Relaxed structures from a DFT study of an adlayer of atomic Cl on Co/Si-terminated CoSi(100)

They can include metastable forms and reference structures, such as a clean host or a free molecule. Learned potentials proposed many of the starting structures, and made any amorphous part.

A slab (ClCo48Si48), relaxed in rev-vdW-DF2 with the first 48 atoms held:
97
Lattice="12.4992 0 0 -3.1248 9.3744 0 0 0 25" pbc="T T F"
Co 0 2.219 6
Co 6.25 2.219 6
Co 3.125 5.344 6
Co 9.374 5.344 6
Co 0 8.469 6
Co 6.25 8.469 6
Si 0.983 0 6.055
Si 7.232 0 6.055
Si 4.107 3.125 6.055
Si 10.357 3.125 6.055
Si 0.983 6.25 6.055
Si 7.232 6.25 6.055
Si 4.687 0.58 6.874
Si 10.937 0.58 6.874
Co 2.468 1.562 6.929
Co 8.718 1.562 6.929
Si 1.562 3.704 6.874
Si 7.812 3.704 6.874
Co -0.657 4.687 6.929
Co 5.593 4.687 6.929
Si -1.562 6.829 6.874
Si 4.687 6.829 6.874
Co 2.468 7.812 6.929
Co 8.718 7.812 6.929
Co 4.687 2.468 8.21
Co 10.937 2.468 8.21
Co 1.562 5.593 8.21
Co 7.812 5.593 8.21
Co -1.562 8.718 8.21
Co 4.687 8.718 8.21
Si 0.58 1.562 8.264
Si 6.829 1.562 8.264
Si 3.704 4.687 8.264
Si 9.954 4.687 8.264
Si 0.58 7.812 8.264
Si 6.829 7.812 8.264
Co 5.344 0 9.139
Co 11.594 0 9.139
Si 3.125 0.983 9.084
Si 9.374 0.983 9.084
Co 2.219 3.125 9.139
Co 8.469 3.125 9.139
Si 0 4.107 9.084
Si 6.25 4.107 9.084
Co -0.906 6.25 9.139
Co 5.344 6.25 9.139
Si 3.125 7.232 9.084
Si 9.374 7.232 9.084
Co 0.012 2.21 10.428
Co 6.262 2.22 10.429
Co 3.137 5.339 10.427
Co 9.39 5.348 10.432
Co 0.017 8.466 10.42
Co 6.258 8.466 10.424
Si 7.231 0.004 10.491
Si 4.108 3.124 10.495
Si 10.359 3.119 10.488
Si 0.986 6.246 10.492
Si 7.239 6.248 10.492
Si -2.144 9.368 10.491
Si 4.694 0.571 11.302
Si 10.949 0.567 11.323
Co 2.483 1.531 11.311
Co 8.731 1.545 11.31
Si 1.571 3.688 11.302
Si 7.82 3.704 11.309
Co -0.636 4.653 11.306
Co 5.613 4.665 11.313
Si -1.538 6.814 11.292
Si 4.688 6.821 11.299
Co 2.485 7.786 11.31
Co 8.739 7.787 11.35
Co 4.73 2.489 12.614
Co 10.972 2.501 12.608
Co 1.612 5.607 12.608
Co 7.868 5.629 12.621
Co -1.523 8.72 12.596
Co 4.727 8.751 12.61
Si 0.588 1.522 12.826
Si 6.858 1.554 12.845
Si 3.733 4.664 12.844
Si 9.987 4.672 12.848
Si 0.609 7.797 12.843
Si 6.829 7.798 12.761
Co 2.205 3.058 13.407
Co 8.458 3.085 13.421
Co -0.888 6.188 13.392
Co 5.332 6.204 13.406
Co 2.213 9.323 13.405
Si 3.216 0.931 13.464
Si 9.453 0.965 13.471
Si 0.098 4.056 13.461
Si 6.346 4.084 13.472
Si 3.222 7.196 13.468
Si 9.515 7.153 13.53
Co 8.426 9.329 13.48
Cl 8.789 8.046 15.458

A slab (ClCo48Si48), relaxed in rev-vdW-DF2 with the first 48 atoms held:
97
Lattice="12.4992 0 0 -3.1248 9.3744 0 0 0 25" pbc="T T F"
Co 0 2.219 6
Co 6.25 2.219 6
Co 3.125 5.344 6
Co 9.374 5.344 6
Co 0 8.469 6
Co 6.25 8.469 6
Si 0.983 0 6.055
Si 7.232 0 6.055
Si 4.107 3.125 6.055
Si 10.357 3.125 6.055
Si 0.983 6.25 6.055
Si 7.232 6.25 6.055
Si 4.687 0.58 6.874
Si 10.937 0.58 6.874
Co 2.468 1.562 6.929
Co 8.718 1.562 6.929
Si 1.562 3.704 6.874
Si 7.812 3.704 6.874
Co -0.657 4.687 6.929
Co 5.593 4.687 6.929
Si -1.562 6.829 6.874
Si 4.687 6.829 6.874
Co 2.468 7.812 6.929
Co 8.718 7.812 6.929
Co 4.687 2.468 8.21
Co 10.937 2.468 8.21
Co 1.562 5.593 8.21
Co 7.812 5.593 8.21
Co -1.562 8.718 8.21
Co 4.687 8.718 8.21
Si 0.58 1.562 8.264
Si 6.829 1.562 8.264
Si 3.704 4.687 8.264
Si 9.954 4.687 8.264
Si 0.58 7.812 8.264
Si 6.829 7.812 8.264
Co 5.344 0 9.139
Co 11.594 0 9.139
Si 3.125 0.983 9.084
Si 9.374 0.983 9.084
Co 2.219 3.125 9.139
Co 8.469 3.125 9.139
Si 0 4.107 9.084
Si 6.25 4.107 9.084
Co -0.906 6.25 9.139
Co 5.344 6.25 9.139
Si 3.125 7.232 9.084
Si 9.374 7.232 9.084
Co 0.01 2.218 10.428
Co 6.261 2.213 10.425
Co 3.138 5.347 10.424
Co 9.386 5.342 10.428
Co 0.012 8.465 10.422
Co 6.265 8.466 10.427
Si 4.108 3.12 10.482
Si 10.355 3.125 10.493
Si 0.987 6.247 10.49
Si 7.235 6.249 10.495
Si -2.14 9.373 10.497
Si 4.11 9.373 10.485
Si 4.694 0.558 11.328
Si 10.944 0.572 11.306
Co 2.473 1.54 11.302
Co 8.731 1.534 11.311
Si 1.57 3.697 11.302
Si 7.815 3.692 11.304
Co -0.641 4.664 11.31
Co 5.605 4.66 11.303
Si -1.557 6.826 11.303
Si 4.698 6.819 11.304
Co 2.487 7.799 11.328
Co 8.746 7.789 11.314
Co 4.71 2.472 12.585
Co 10.977 2.493 12.613
Co 1.611 5.608 12.612
Co 7.855 5.61 12.612
Co 4.737 8.739 12.606
Co -1.488 8.764 12.634
Si 6.836 1.519 12.829
Si 0.602 1.556 12.849
Si 9.977 4.667 12.845
Si 0.607 7.777 12.781
Si 6.863 7.795 12.839
Si 3.743 4.662 12.854
Co 2.215 3.077 13.41
Co 8.445 3.065 13.407
Co -0.916 6.202 13.406
Co 5.348 6.194 13.4
Co 8.462 9.325 13.411
Si 9.468 0.943 13.47
Si 3.194 0.973 13.53
Si 0.092 4.072 13.466
Si 6.328 4.052 13.462
Si 3.241 7.172 13.486
Si 9.479 7.203 13.472
Co 2.23 9.254 13.501
Cl 4.277 0.355 15.474

A slab (Cl4Co48Si48), relaxed in rev-vdW-DF2 with the first 48 atoms held:
100
Lattice="12.4992 0 0 -3.1248 9.3744 0 0 0 25" pbc="T T F"
Co 0 2.219 6
Co 6.25 2.219 6
Co 3.125 5.344 6
Co 9.374 5.344 6
Co 0 8.469 6
Co 6.25 8.469 6
Si 0.983 0 6.055
Si 7.232 0 6.055
Si 4.107 3.125 6.055
Si 10.357 3.125 6.055
Si 0.983 6.25 6.055
Si 7.232 6.25 6.055
Si 4.687 0.58 6.874
Si 10.937 0.58 6.874
Co 2.468 1.562 6.929
Co 8.718 1.562 6.929
Si 1.562 3.704 6.874
Si 7.812 3.704 6.874
Co -0.657 4.687 6.929
Co 5.593 4.687 6.929
Si -1.562 6.829 6.874
Si 4.687 6.829 6.874
Co 2.468 7.812 6.929
Co 8.718 7.812 6.929
Co 4.687 2.468 8.21
Co 10.937 2.468 8.21
Co 1.562 5.593 8.21
Co 7.812 5.593 8.21
Co -1.562 8.718 8.21
Co 4.687 8.718 8.21
Si 0.58 1.562 8.264
Si 6.829 1.562 8.264
Si 3.704 4.687 8.264
Si 9.954 4.687 8.264
Si 0.58 7.812 8.264
Si 6.829 7.812 8.264
Co 5.344 0 9.139
Co 11.594 0 9.139
Si 3.125 0.983 9.084
Si 9.374 0.983 9.084
Co 2.219 3.125 9.139
Co 8.469 3.125 9.139
Si 0 4.107 9.084
Si 6.25 4.107 9.084
Co -0.906 6.25 9.139
Co 5.344 6.25 9.139
Si 3.125 7.232 9.084
Si 9.374 7.232 9.084
Co 0.016 2.217 10.417
Co 6.264 2.216 10.418
Co 3.138 5.336 10.419
Co 9.386 5.343 10.426
Co 0.018 8.464 10.421
Co 6.262 8.472 10.427
Si 7.238 0 10.493
Si 4.105 3.118 10.489
Si 10.362 3.117 10.483
Si 0.981 6.235 10.488
Si 7.239 6.246 10.487
Si -2.136 9.36 10.483
Si 4.697 0.551 11.294
Si 10.959 0.563 11.316
Co 2.489 1.52 11.337
Co 8.737 1.538 11.348
Si 1.585 3.676 11.316
Si 7.821 3.694 11.326
Co -0.635 4.652 11.338
Co 5.605 4.66 11.307
Si -1.536 6.805 11.325
Si 4.689 6.817 11.302
Co 2.487 7.772 11.3
Co 8.743 7.782 11.337
Co 4.72 2.468 12.587
Co 10.966 2.503 12.587
Co 1.592 5.601 12.593
Co 7.846 5.648 12.609
Co -1.525 8.738 12.588
Co 4.736 8.748 12.613
Si 0.559 1.528 12.759
Si 6.826 1.547 12.777
Si 3.71 4.649 12.835
Si 9.935 4.653 12.758
Si 0.581 7.773 12.837
Si 6.834 7.799 12.78
Co 2.206 3.045 13.44
Co 5.322 6.19 13.406
Si 3.216 7.175 13.447
Co 2.216 9.298 13.388
Co 8.465 9.307 13.447
Si 3.247 0.891 13.538
Si 9.517 0.931 13.549
Co 8.429 3.077 13.476
Si 6.332 4.077 13.458
Co -0.924 6.167 13.455
Si 0.122 4.027 13.555
Si 9.508 7.177 13.561
Cl 2.529 1.796 15.455
Cl 8.739 1.783 15.459
Cl -0.61 4.917 15.47
Cl 8.755 8.077 15.468

A slab (Cl4Co48Si48), relaxed in rev-vdW-DF2 with the first 48 atoms held:
100
Lattice="12.4992 0 0 -3.1248 9.3744 0 0 0 25" pbc="T T F"
Co 0 2.219 6
Co 6.25 2.219 6
Co 3.125 5.344 6
Co 9.374 5.344 6
Co 0 8.469 6
Co 6.25 8.469 6
Si 0.983 0 6.055
Si 7.232 0 6.055
Si 4.107 3.125 6.055
Si 10.357 3.125 6.055
Si 0.983 6.25 6.055
Si 7.232 6.25 6.055
Si 4.687 0.58 6.874
Si 10.937 0.58 6.874
Co 2.468 1.562 6.929
Co 8.718 1.562 6.929
Si 1.562 3.704 6.874
Si 7.812 3.704 6.874
Co -0.657 4.687 6.929
Co 5.593 4.687 6.929
Si -1.562 6.829 6.874
Si 4.687 6.829 6.874
Co 2.468 7.812 6.929
Co 8.718 7.812 6.929
Co 4.687 2.468 8.21
Co 10.937 2.468 8.21
Co 1.562 5.593 8.21
Co 7.812 5.593 8.21
Co -1.562 8.718 8.21
Co 4.687 8.718 8.21
Si 0.58 1.562 8.264
Si 6.829 1.562 8.264
Si 3.704 4.687 8.264
Si 9.954 4.687 8.264
Si 0.58 7.812 8.264
Si 6.829 7.812 8.264
Co 5.344 0 9.139
Co 11.594 0 9.139
Si 3.125 0.983 9.084
Si 9.374 0.983 9.084
Co 2.219 3.125 9.139
Co 8.469 3.125 9.139
Si 0 4.107 9.084
Si 6.25 4.107 9.084
Co -0.906 6.25 9.139
Co 5.344 6.25 9.139
Si 3.125 7.232 9.084
Si 9.374 7.232 9.084
Co 0.013 2.215 10.43
Co 6.263 2.215 10.43
Co 3.144 5.346 10.418
Co 9.393 5.346 10.418
Co 0.013 8.465 10.417
Co 6.263 8.465 10.417
Si 4.116 3.115 10.488
Si 10.365 3.115 10.488
Si 0.988 6.244 10.485
Si 7.238 6.244 10.485
Si -2.145 9.367 10.487
Si 4.104 9.367 10.487
Si 4.704 0.565 11.332
Si 10.954 0.565 11.332
Co 2.487 1.531 11.304
Co 8.736 1.531 11.304
Si 1.575 3.681 11.297
Si 7.825 3.681 11.297
Co -0.631 4.652 11.334
Co 5.619 4.652 11.334
Si -1.542 6.808 11.309
Si 4.707 6.808 11.309
Co 2.482 7.782 11.349
Co 8.731 7.782 11.349
Co 4.726 2.512 12.612
Co 10.976 2.512 12.612
Co 1.605 5.599 12.584
Co 7.855 5.599 12.584
Co -1.544 8.741 12.591
Co 4.705 8.741 12.591
Si 0.583 1.53 12.839
Si 6.832 1.53 12.839
Si 3.704 4.671 12.778
Si 9.953 4.671 12.778
Si 0.559 7.781 12.758
Si 6.809 7.781 12.758
Co 2.215 3.055 13.402
Co 8.464 3.055 13.402
Co -0.909 6.183 13.433
Co 5.341 6.183 13.433
Si 3.206 0.942 13.457
Si 9.455 0.942 13.457
Si 0.131 4.041 13.543
Si 6.38 4.041 13.543
Si 3.251 7.153 13.54
Si 9.501 7.153 13.54
Co 2.17 9.314 13.48
Co 8.42 9.314 13.48
Cl -0.599 4.954 15.458
Cl 5.65 4.954 15.458
Cl 2.5 7.999 15.458
Cl 8.75 7.999 15.458

A slab (Cl4Co48Si48), relaxed in rev-vdW-DF2 with the first 48 atoms held:
100
Lattice="12.4992 0 0 -3.1248 9.3744 0 0 0 25" pbc="T T F"
Co 0 2.219 6
Co 6.25 2.219 6
Co 3.125 5.344 6
Co 9.374 5.344 6
Co 0 8.469 6
Co 6.25 8.469 6
Si 0.983 0 6.055
Si 7.232 0 6.055
Si 4.107 3.125 6.055
Si 10.357 3.125 6.055
Si 0.983 6.25 6.055
Si 7.232 6.25 6.055
Si 4.687 0.58 6.874
Si 10.937 0.58 6.874
Co 2.468 1.562 6.929
Co 8.718 1.562 6.929
Si 1.562 3.704 6.874
Si 7.812 3.704 6.874
Co -0.657 4.687 6.929
Co 5.593 4.687 6.929
Si -1.562 6.829 6.874
Si 4.687 6.829 6.874
Co 2.468 7.812 6.929
Co 8.718 7.812 6.929
Co 4.687 2.468 8.21
Co 10.937 2.468 8.21
Co 1.562 5.593 8.21
Co 7.812 5.593 8.21
Co -1.562 8.718 8.21
Co 4.687 8.718 8.21
Si 0.58 1.562 8.264
Si 6.829 1.562 8.264
Si 3.704 4.687 8.264
Si 9.954 4.687 8.264
Si 0.58 7.812 8.264
Si 6.829 7.812 8.264
Co 5.344 0 9.139
Co 11.594 0 9.139
Si 3.125 0.983 9.084
Si 9.374 0.983 9.084
Co 2.219 3.125 9.139
Co 8.469 3.125 9.139
Si 0 4.107 9.084
Si 6.25 4.107 9.084
Co -0.906 6.25 9.139
Co 5.344 6.25 9.139
Si 3.125 7.232 9.084
Si 9.374 7.232 9.084
Co 0.014 2.215 10.427
Co 6.267 2.215 10.415
Co 3.136 5.335 10.419
Co 9.388 5.348 10.425
Co 0.016 8.467 10.423
Co 6.261 8.472 10.422
Si 4.107 3.113 10.496
Si 10.366 3.122 10.479
Si 0.979 6.235 10.488
Si 7.238 6.249 10.479
Si -2.136 9.363 10.489
Si 4.111 9.373 10.489
Si 4.702 0.557 11.298
Si 10.948 0.568 11.328
Co 2.503 1.523 11.344
Co 8.733 1.556 11.325
Si 1.585 3.676 11.317
Si 7.809 3.687 11.327
Co -0.638 4.652 11.34
Co 5.594 4.658 11.298
Si -1.537 6.811 11.323
Si 4.688 6.812 11.295
Co 2.481 7.772 11.3
Co 8.734 7.79 11.34
Co 4.755 2.481 12.608
Co 10.97 2.517 12.603
Co 1.589 5.6 12.591
Co 7.835 5.611 12.579
Co -1.533 8.742 12.597
Co 4.728 8.731 12.606
Si 0.562 1.523 12.757
Si 6.856 1.528 12.797
Si 3.705 4.651 12.846
Si 9.934 4.657 12.77
Si 0.578 7.78 12.845
Si 6.836 7.79 12.78
Co 2.202 3.044 13.445
Co -0.925 6.174 13.446
Co 5.327 6.188 13.401
Si 3.208 7.164 13.44
Co 2.221 9.3 13.391
Si 3.257 0.898 13.542
Si 9.474 0.948 13.488
Co 8.467 3.021 13.503
Si 6.314 4.087 13.518
Si 9.495 7.156 13.543
Co 8.436 9.316 13.479
Si 0.122 4.037 13.557
Cl 2.535 1.801 15.462
Cl 7.361 3.478 15.469
Cl -0.6 4.93 15.473
Cl 8.743 8.039 15.46

A slab (Cl4Co48Si48), relaxed in rev-vdW-DF2 with the first 48 atoms held:
100
Lattice="12.4992 0 0 -3.1248 9.3744 0 0 0 25" pbc="T T F"
Co 0 2.219 6
Co 6.25 2.219 6
Co 3.125 5.344 6
Co 9.374 5.344 6
Co 0 8.469 6
Co 6.25 8.469 6
Si 0.983 0 6.055
Si 7.232 0 6.055
Si 4.107 3.125 6.055
Si 10.357 3.125 6.055
Si 0.983 6.25 6.055
Si 7.232 6.25 6.055
Si 4.687 0.58 6.874
Si 10.937 0.58 6.874
Co 2.468 1.562 6.929
Co 8.718 1.562 6.929
Si 1.562 3.704 6.874
Si 7.812 3.704 6.874
Co -0.657 4.687 6.929
Co 5.593 4.687 6.929
Si -1.562 6.829 6.874
Si 4.687 6.829 6.874
Co 2.468 7.812 6.929
Co 8.718 7.812 6.929
Co 4.687 2.468 8.21
Co 10.937 2.468 8.21
Co 1.562 5.593 8.21
Co 7.812 5.593 8.21
Co -1.562 8.718 8.21
Co 4.687 8.718 8.21
Si 0.58 1.562 8.264
Si 6.829 1.562 8.264
Si 3.704 4.687 8.264
Si 9.954 4.687 8.264
Si 0.58 7.812 8.264
Si 6.829 7.812 8.264
Co 5.344 0 9.139
Co 11.594 0 9.139
Si 3.125 0.983 9.084
Si 9.374 0.983 9.084
Co 2.219 3.125 9.139
Co 8.469 3.125 9.139
Si 0 4.107 9.084
Si 6.25 4.107 9.084
Co -0.906 6.25 9.139
Co 5.344 6.25 9.139
Si 3.125 7.232 9.084
Si 9.374 7.232 9.084
Co 0.011 2.217 10.433
Co 6.264 2.221 10.42
Co 3.145 5.344 10.411
Co 9.389 5.348 10.428
Co 0.011 8.462 10.413
Co 6.26 8.465 10.425
Si 4.112 3.116 10.479
Si 10.364 3.119 10.491
Si 0.988 6.237 10.488
Si 7.24 6.253 10.487
Si -2.146 9.364 10.494
Si 4.107 9.373 10.478
Si 4.693 0.551 11.322
Si 10.947 0.567 11.334
Co 2.472 1.527 11.298
Co 8.727 1.539 11.303
Si 1.581 3.683 11.296
Si 7.813 3.694 11.306
Co -0.621 4.654 11.341
Co 5.608 4.672 11.317
Si -1.539 6.814 11.312
Si 4.686 6.803 11.329
Co 2.469 7.79 11.314
Co 8.741 7.787 11.359
Co 4.71 2.457 12.577
Co 10.969 2.511 12.616
Co 1.634 5.598 12.603
Co 7.858 5.622 12.608
Co 4.696 8.724 12.583
Co -1.518 8.754 12.611
Si 6.843 1.515 12.848
Si 3.736 4.637 12.796
Si 9.955 4.671 12.777
Si 0.578 7.77 12.78
Si 6.805 7.777 12.767
Si 0.575 1.532 12.854
Co 2.223 3.049 13.4
Co 8.447 3.067 13.406
Co -0.908 6.182 13.434
Si 3.191 0.931 13.517
Si 9.436 0.948 13.462
Si 0.133 4.035 13.537
Si 6.34 4.034 13.473
Co 5.353 6.125 13.49
Si 9.512 7.169 13.547
Co 2.223 9.251 13.481
Co 8.407 9.319 13.486
Si 3.2 7.179 13.555
Cl 4.243 0.345 15.461
Cl -0.574 4.944 15.458
Cl 4.28 6.532 15.478
Cl 8.752 8.016 15.464

A slab (Cl6Co48Si48), relaxed in rev-vdW-DF2 with the first 48 atoms held:
102
Lattice="12.4992 0 0 -3.1248 9.3744 0 0 0 25" pbc="T T F"
Co 0 2.219 6
Co 6.25 2.219 6
Co 3.125 5.344 6
Co 9.374 5.344 6
Co 0 8.469 6
Co 6.25 8.469 6
Si 0.983 0 6.055
Si 7.232 0 6.055
Si 4.107 3.125 6.055
Si 10.357 3.125 6.055
Si 0.983 6.25 6.055
Si 7.232 6.25 6.055
Si 4.687 0.58 6.874
Si 10.937 0.58 6.874
Co 2.468 1.562 6.929
Co 8.718 1.562 6.929
Si 1.562 3.704 6.874
Si 7.812 3.704 6.874
Co -0.657 4.687 6.929
Co 5.593 4.687 6.929
Si -1.562 6.829 6.874
Si 4.687 6.829 6.874
Co 2.468 7.812 6.929
Co 8.718 7.812 6.929
Co 4.687 2.468 8.21
Co 10.937 2.468 8.21
Co 1.562 5.593 8.21
Co 7.812 5.593 8.21
Co -1.562 8.718 8.21
Co 4.687 8.718 8.21
Si 0.58 1.562 8.264
Si 6.829 1.562 8.264
Si 3.704 4.687 8.264
Si 9.954 4.687 8.264
Si 0.58 7.812 8.264
Si 6.829 7.812 8.264
Co 5.344 0 9.139
Co 11.594 0 9.139
Si 3.125 0.983 9.084
Si 9.374 0.983 9.084
Co 2.219 3.125 9.139
Co 8.469 3.125 9.139
Si 0 4.107 9.084
Si 6.25 4.107 9.084
Co -0.906 6.25 9.139
Co 5.344 6.25 9.139
Si 3.125 7.232 9.084
Si 9.374 7.232 9.084
Co 0.017 2.22 10.416
Co 6.267 2.22 10.416
Co 3.142 5.345 10.416
Co 9.392 5.345 10.416
Co 0.017 8.469 10.416
Co 6.267 8.469 10.416
Si 4.112 3.115 10.485
Si 10.362 3.115 10.485
Si 0.987 6.24 10.485
Si 7.237 6.24 10.485
Si -2.138 9.365 10.485
Si 4.112 9.365 10.485
Si 4.706 0.555 11.32
Si 10.955 0.555 11.32
Co 2.489 1.526 11.336
Co 8.739 1.526 11.336
Si 1.581 3.68 11.32
Si 7.831 3.68 11.32
Co -0.636 4.651 11.336
Co 5.614 4.651 11.336
Si -1.544 6.805 11.32
Si 4.706 6.805 11.32
Co 2.489 7.776 11.336
Co 8.739 7.776 11.336
Co 4.72 2.496 12.583
Co 10.97 2.496 12.583
Co 1.595 5.62 12.583
Co 7.845 5.621 12.583
Co -1.529 8.745 12.583
Co 4.72 8.745 12.583
Si 0.561 1.532 12.771
Si 6.81 1.532 12.771
Si 3.685 4.657 12.771
Si 9.935 4.657 12.771
Si 0.561 7.782 12.771
Si 6.81 7.782 12.771
Co 2.207 3.048 13.445
Co 8.456 3.048 13.445
Co -0.918 6.172 13.445
Co 5.331 6.172 13.445
Co 2.207 9.297 13.445
Co 8.456 9.297 13.445
Si 3.255 0.916 13.554
Si 9.505 0.916 13.554
Si 0.13 4.041 13.554
Si 6.38 4.041 13.554
Si 3.255 7.166 13.554
Si 9.505 7.166 13.554
Cl 2.5 1.799 15.46
Cl 8.753 1.8 15.459
Cl -0.621 4.926 15.46
Cl 5.626 4.925 15.46
Cl 8.751 8.049 15.46
Cl 2.503 8.051 15.46

A slab (Cl6Co48Si48), relaxed in rev-vdW-DF2 with the first 48 atoms held:
102
Lattice="12.4992 0 0 -3.1248 9.3744 0 0 0 25" pbc="T T F"
Co 0 2.219 6
Co 6.25 2.219 6
Co 3.125 5.344 6
Co 9.374 5.344 6
Co 0 8.469 6
Co 6.25 8.469 6
Si 0.983 0 6.055
Si 7.232 0 6.055
Si 4.107 3.125 6.055
Si 10.357 3.125 6.055
Si 0.983 6.25 6.055
Si 7.232 6.25 6.055
Si 4.687 0.58 6.874
Si 10.937 0.58 6.874
Co 2.468 1.562 6.929
Co 8.718 1.562 6.929
Si 1.562 3.704 6.874
Si 7.812 3.704 6.874
Co -0.657 4.687 6.929
Co 5.593 4.687 6.929
Si -1.562 6.829 6.874
Si 4.687 6.829 6.874
Co 2.468 7.812 6.929
Co 8.718 7.812 6.929
Co 4.687 2.468 8.21
Co 10.937 2.468 8.21
Co 1.562 5.593 8.21
Co 7.812 5.593 8.21
Co -1.562 8.718 8.21
Co 4.687 8.718 8.21
Si 0.58 1.562 8.264
Si 6.829 1.562 8.264
Si 3.704 4.687 8.264
Si 9.954 4.687 8.264
Si 0.58 7.812 8.264
Si 6.829 7.812 8.264
Co 5.344 0 9.139
Co 11.594 0 9.139
Si 3.125 0.983 9.084
Si 9.374 0.983 9.084
Co 2.219 3.125 9.139
Co 8.469 3.125 9.139
Si 0 4.107 9.084
Si 6.25 4.107 9.084
Co -0.906 6.25 9.139
Co 5.344 6.25 9.139
Si 3.125 7.232 9.084
Si 9.374 7.232 9.084
Co 0.017 2.215 10.419
Co 6.271 2.219 10.419
Co 3.142 5.342 10.416
Co 9.392 5.343 10.418
Co 0.016 8.468 10.418
Co 6.264 8.476 10.417
Si 4.114 3.108 10.487
Si 10.367 3.117 10.48
Si 0.987 6.239 10.483
Si 7.236 6.246 10.475
Si -2.137 9.365 10.486
Si 4.108 9.372 10.489
Si 4.71 0.554 11.323
Si 10.953 0.562 11.322
Co 2.496 1.524 11.339
Co 8.727 1.563 11.331
Si 1.581 3.676 11.319
Si 7.827 3.681 11.323
Co -0.633 4.647 11.335
Co 5.608 4.648 11.334
Si -1.544 6.805 11.317
Si 4.703 6.806 11.313
Co 2.486 7.774 11.338
Co 8.732 7.781 11.339
Co 4.74 2.491 12.593
Co 10.976 2.502 12.594
Co 1.592 5.615 12.581
Co 7.834 5.6 12.563
Co -1.54 8.742 12.587
Co 4.709 8.742 12.59
Si 0.566 1.527 12.771
Si 6.835 1.521 12.829
Si 3.683 4.654 12.771
Si 9.931 4.651 12.759
Si 0.551 7.778 12.77
Si 6.811 7.775 12.76
Co 2.209 3.044 13.446
Co -0.927 6.16 13.44
Co 5.331 6.179 13.434
Co 2.201 9.293 13.447
Si 9.474 0.909 13.465
Si 6.362 4.04 13.54
Si 9.494 7.146 13.545
Si 3.247 7.154 13.549
Co 8.432 9.308 13.465
Si 3.255 0.913 13.558
Co 8.48 2.996 13.554
Si 0.134 4.042 13.562
Cl 5.619 4.916 15.428
Cl 8.736 8.015 15.444
Cl 2.507 1.805 15.46
Cl -0.598 4.95 15.454
Cl 2.5 8.026 15.454
Cl 8.66 3.125 15.7

A slab (Cl6Co48Si48), relaxed in rev-vdW-DF2 with the first 48 atoms held:
102
Lattice="12.4992 0 0 -3.1248 9.3744 0 0 0 25" pbc="T T F"
Co 0 2.219 6
Co 6.25 2.219 6
Co 3.125 5.344 6
Co 9.374 5.344 6
Co 0 8.469 6
Co 6.25 8.469 6
Si 0.983 0 6.055
Si 7.232 0 6.055
Si 4.107 3.125 6.055
Si 10.357 3.125 6.055
Si 0.983 6.25 6.055
Si 7.232 6.25 6.055
Si 4.687 0.58 6.874
Si 10.937 0.58 6.874
Co 2.468 1.562 6.929
Co 8.718 1.562 6.929
Si 1.562 3.704 6.874
Si 7.812 3.704 6.874
Co -0.657 4.687 6.929
Co 5.593 4.687 6.929
Si -1.562 6.829 6.874
Si 4.687 6.829 6.874
Co 2.468 7.812 6.929
Co 8.718 7.812 6.929
Co 4.687 2.468 8.21
Co 10.937 2.468 8.21
Co 1.562 5.593 8.21
Co 7.812 5.593 8.21
Co -1.562 8.718 8.21
Co 4.687 8.718 8.21
Si 0.58 1.562 8.264
Si 6.829 1.562 8.264
Si 3.704 4.687 8.264
Si 9.954 4.687 8.264
Si 0.58 7.812 8.264
Si 6.829 7.812 8.264
Co 5.344 0 9.139
Co 11.594 0 9.139
Si 3.125 0.983 9.084
Si 9.374 0.983 9.084
Co 2.219 3.125 9.139
Co 8.469 3.125 9.139
Si 0 4.107 9.084
Si 6.25 4.107 9.084
Co -0.906 6.25 9.139
Co 5.344 6.25 9.139
Si 3.125 7.232 9.084
Si 9.374 7.232 9.084
Co 0.018 2.218 10.416
Co 6.267 2.219 10.418
Co 9.39 5.343 10.418
Co 3.139 5.351 10.417
Co 0.022 8.47 10.418
Co 6.267 8.465 10.419
Si 4.112 3.121 10.475
Si 10.362 3.114 10.483
Si 0.984 6.247 10.489
Si 7.238 6.24 10.486
Si -2.136 9.359 10.488
Si 4.118 9.367 10.48
Si 4.702 0.557 11.323
Si 10.956 0.552 11.32
Co 2.484 1.524 11.334
Co 8.741 1.522 11.335
Si 1.578 3.682 11.313
Si 7.831 3.681 11.317
Co -0.638 4.65 11.338
Co 5.608 4.656 11.339
Si -1.54 6.804 11.323
Si 4.704 6.812 11.322
Co 2.478 7.814 11.331
Co 8.746 7.774 11.339
Co 4.71 2.476 12.563
Co 10.968 2.491 12.581
Co 1.586 5.618 12.591
Co 7.836 5.618 12.588
Co -1.508 8.741 12.593
Co 4.727 8.752 12.594
Si 0.559 1.531 12.772
Si 6.807 1.526 12.759
Si 3.687 4.65 12.76
Si 9.927 4.654 12.771
Si 0.586 7.772 12.83
Si 6.816 7.778 12.772
Co 8.448 3.036 13.44
Co 2.208 3.055 13.435
Co -0.923 6.169 13.446
Co 8.459 9.294 13.446
Si 3.239 0.918 13.541
Si 0.124 4.03 13.55
Si 6.37 4.023 13.545
Co 5.309 6.184 13.465
Si 3.226 7.16 13.466
Si 9.509 0.919 13.562
Si 9.506 7.164 13.559
Co 2.231 9.248 13.554
Cl 2.497 1.794 15.43
Cl 5.612 4.894 15.444
Cl 8.779 1.827 15.455
Cl -0.623 4.904 15.455
Cl 8.759 8.057 15.462
Cl 2.41 9.369 15.701
